Relaxed point defects in ZnNiGe2O6 (C2/c)

Each is one defect in a periodic cell, named by the atoms that it adds and removes. Nearby atoms may have rearranged, and its site needn't be the most stable one. Unless it was free, the lattice is the bulk crystal's, which may come from another functional.

One O vacancy (Ge16Ni8O47Zn8), relaxed in r2SCAN+U:
79
Lattice="-8.2498 0 -5.5825 1.408 8.964 -4.9737 5.6319 17.928 -19.8948" pbc="T T T"
O -0.683 23.012 -27.43
O -1.422 21.769 -24.927
O -1.7 18.763 -24.701
O 3.149 23.19 -24.458
Ni -2.952 17.09 -24.243
Ge -0.009 18.758 -24.224
Ni 1.851 21.581 -23.933
Ge 4.819 23.244 -23.944
O 0.519 20.123 -23.327
O 5.38 24.601 -23.043
O -2.385 17.154 -22.266
O 2.75 18.516 -22.186
O 2.431 21.61 -21.978
Zn -3.644 15.498 -21.756
Ge -0.712 17.069 -21.743
Ge 4.098 21.557 -21.472
Zn 1.122 20.066 -21.423
O -0.155 15.716 -20.848
O -0.428 18.529 -20.734
O 4.641 20.178 -20.598
O -3.06 15.616 -19.853
O 2.073 17.318 -19.679
O 1.788 20.128 -19.545
Zn 0.434 15.791 -18.95
Ge -2.54 14.263 -18.913
Ge 2.354 18.766 -18.666
Zn 5.251 20.336 -18.723
O -0.852 14.216 -18.443
O -1.12 17.303 -18.235
O 4.035 18.763 -18.116
O -3.517 14.026 -17.452
O 1.061 15.692 -17.066
Ge -3.271 12.349 -16.576
Ni -0.295 14.227 -16.467
Ge 1.627 17.056 -16.189
Ni 4.544 18.675 -16.146
O -1.582 12.641 -15.947
O 3.299 17.1 -15.66
O 3.007 14.026 -15.461
O -4.233 12.779 -14.993
O -4.492 9.727 -14.819
O 0.338 14.212 -14.5
Ni -5.783 8.118 -14.288
Ge -2.827 9.787 -14.279
Zn -5.729 11.372 -14.292
Ni -0.977 12.615 -14.001
Ge 2.006 14.265 -13.991
O -2.27 11.139 -13.378
O 2.556 15.62 -13.088
O 2.336 12.796 -12.979
O -5.196 8.165 -12.316
O -0.051 9.55 -12.226
O -0.356 12.634 -12.026
Zn -6.422 6.514 -11.807
Ge -3.53 8.108 -11.79
Zn -1.658 11.061 -11.495
Ge 1.309 12.58 -11.506
O -2.969 6.759 -10.892
O -3.247 9.564 -10.774
O 1.905 11.22 -10.632
O -5.866 6.659 -9.897
O -0.771 8.343 -9.745
O -1.041 11.153 -9.609
Ge -5.314 5.261 -9.046
Zn -2.362 6.834 -9.004
Ge -0.466 9.791 -8.726
O -3.651 5.25 -8.486
O -3.946 8.339 -8.296
O 1.204 9.749 -8.209
O -6.583 2.268 -7.4
O -1.745 6.75 -7.114
Ge -6.035 3.636 -6.512
Ni -3.066 5.285 -6.527
Ge -1.163 8.114 -6.239
Ni 1.764 9.764 -6.228
O -4.364 3.679 -5.996
O 0.504 8.155 -5.707
O 0.19 5.065 -5.516
O -0.518 3.865 -3.033
